Relaxed surfaces of Li2MgHfO4 (I-4m2)

Miller indices refer to the conventional cell with roughly a = 4.2 Å, c = 9.2 Å. A slab's termination, or an adsorbate's site, needn't be the most stable one. Unless it was free, the lattice is the bulk crystal's, which may come from another functional.

A (100) slab (5 Hf, 10 Li, 5 Mg and 20 O atoms), relaxed in r2SCAN with the first 8 atoms held:
40
Lattice="4.1781 0 0 0 8.976 0 0 0 23.3562" pbc="T T F"
Li 0 0 11.678
Li 2.089 2.244 11.678
O 0 2.361 11.678
Mg 0 4.488 11.678
O 2.089 4.673 11.678
O 0 6.615 11.678
Hf 2.089 6.732 11.678
O 2.089 8.791 11.678
Li 2.089 2.513 7.391
O 2.089 4.648 7.356
Li 0 0.263 7.506
O 0 2.41 7.536
Mg 0 4.427 7.536
O 0 6.509 7.462
O 2.089 8.7 7.474
Hf 2.089 6.736 7.59
Mg 2.089 0.041 9.568
O 0 0.215 9.568
O 2.089 2.177 9.615
Hf 0 2.256 9.551
O 0 4.376 9.604
Li 0 6.418 9.588
O 2.089 6.786 9.577
Li 2.089 4.394 9.652
O 2.089 2.177 13.741
Li 2.089 4.394 13.704
Mg 2.089 0.041 13.788
O 0 0.215 13.788
Hf 0 2.256 13.805
O 0 4.376 13.752
Li 0 6.418 13.768
O 2.089 6.786 13.78
O 0 2.41 15.82
Mg 0 4.427 15.82
Hf 2.089 6.736 15.767
Li 0 0.263 15.85
O 0 6.509 15.894
O 2.089 8.7 15.882
Li 2.089 2.513 15.966
O 2.089 4.648 16

A (101) slab (3 Hf, 6 Li, 3 Mg and 12 O atoms), relaxed in r2SCAN with the first 8 atoms held:
24
Lattice="4.1781 0 0 -2.0891 4.9504 0 0 0 25.4166" pbc="T T F"
Li 2.089 0.271 11.288
O 0 0.378 11.337
Mg 0 2.306 12.235
O 2.089 2.473 12.313
O 0 4.234 13.132
Hf 2.089 4.34 13.182
O 0 1.257 14.051
Li 2.089 1.424 14.129
Li 2.089 2.618 7.549
O 0 2.376 7.64
Mg 0 4.083 8.625
O 2.089 4.268 8.553
Hf 0 1.249 9.243
O 2.089 1.061 9.323
O 0 3.045 10.358
Li 2.089 3.267 10.379
Li 0 3.171 14.901
O 2.089 3.506 15.144
Mg 0 0.541 16.118
O 2.089 0.678 16.272
O 0 2.485 16.913
Hf 2.089 2.638 16.898
Li 0 4.406 17.78
O 2.089 4.322 17.879
